Relaxed structures: Cr3MnSn2

In Cr3MnSn2, a fraction x of the Mn atoms was replaced by Co. Every composition used one cell of 12 atoms with 2 of these sites, and the atoms and the lattice relaxed.

Cr3MnSn2 (P4mm), relaxed in PBEsol (our DFT code):
{"group": "P4mm", "cell": {"a": 3.036, "c": 8.978}, "sites": [["Cr", "1a", 0, 0, 0.4981], ["Cr", "1b", 0.5, 0.5, 0.3675], ["Cr", "1b", 0.5, 0.5, 0.9978], ["Mn", "1a", 0, 0, 0.8605], ["Sn", "1a", 0, 0, 0.1812], ["Sn", "1b", 0.5, 0.5, 0.6828]]}

Cr3MnSn2 (P4mm), relaxed in N12 (VASP):
{"group": "P4mm", "cell": {"a": 3.043, "c": 8.945}, "sites": [["Cr", "1a", 0, 0, 0.3685], ["Cr", "1a", 0, 0, 0.9981], ["Cr", "1b", 0.5, 0.5, 0.4972], ["Mn", "1b", 0.5, 0.5, 0.86], ["Sn", "1a", 0, 0, 0.6832], ["Sn", "1b", 0.5, 0.5, 0.1809]]}

Cr6MnCoSn4 (I4mm), spin-polarized, relaxed in N12 (VASP) (doubtful):
{"group": "I4mm", "cell": {"a": 4.322, "c": 17.875}, "sites": [["Co", "2a", 0, 0, 0.4202], ["Cr", "2a", 0, 0, 0.2474], ["Cr", "2a", 0, 0, 0.747], ["Cr", "4b", 0, 0.5, 0.0003], ["Cr", "4b", 0, 0.5, 0.1849], ["Mn", "2a", 0, 0, 0.9368], ["Sn", "2a", 0, 0, 0.0915], ["Sn", "2a", 0, 0, 0.5892], ["Sn", "4b", 0, 0.5, 0.3427]]}

Cr6MnCoSn4 (I4mm), spin-polarized, relaxed in LDA (VASP):
{"group": "I4mm", "cell": {"a": 4.26, "c": 17.867}, "sites": [["Co", "2a", 0, 0, 0.4208], ["Cr", "2a", 0, 0, 0.2481], ["Cr", "2a", 0, 0, 0.7483], ["Cr", "4b", 0, 0.5, 0.1845], ["Cr", "4b", 0, 0.5, 0.4992], ["Mn", "2a", 0, 0, 0.9371], ["Sn", "2a", 0, 0, 0.0913], ["Sn", "2a", 0, 0, 0.59], ["Sn", "4b", 0, 0.5, 0.3424]]}

Cr3CoSn2 (P4mm), spin-polarized, relaxed in PBEsol (our DFT code):
{"group": "P4mm", "cell": {"a": 3.121, "c": 8.787}, "sites": [["Co", "1a", 0, 0, 0.855], ["Cr", "1a", 0, 0, 0.4961], ["Cr", "1b", 0.5, 0.5, 0.0032], ["Cr", "1b", 0.5, 0.5, 0.3659], ["Sn", "1a", 0, 0, 0.1814], ["Sn", "1b", 0.5, 0.5, 0.6863]]}

Cr3CoSn2 (P4mm), spin-polarized, relaxed in N12 (VASP):
{"group": "P4mm", "cell": {"a": 3.098, "c": 8.842}, "sites": [["Co", "1a", 0, 0, 0.8526], ["Cr", "1a", 0, 0, 0.4943], ["Cr", "1b", 0.5, 0.5, 0.0048], ["Cr", "1b", 0.5, 0.5, 0.3683], ["Sn", "1a", 0, 0, 0.1815], ["Sn", "1b", 0.5, 0.5, 0.6865]]}

Cr3CoSn2 (P4mm), spin-polarized, relaxed in LDA (VASP) (doubtful):
{"group": "P4mm", "cell": {"a": 3.016, "c": 8.915}, "sites": [["Co", "1a", 0, 0, 0.8571], ["Cr", "1a", 0, 0, 0.4931], ["Cr", "1b", 0.5, 0.5, 0.3702], ["Cr", "1b", 0.5, 0.5, 0.9997], ["Sn", "1a", 0, 0, 0.1797], ["Sn", "1b", 0.5, 0.5, 0.688]]}
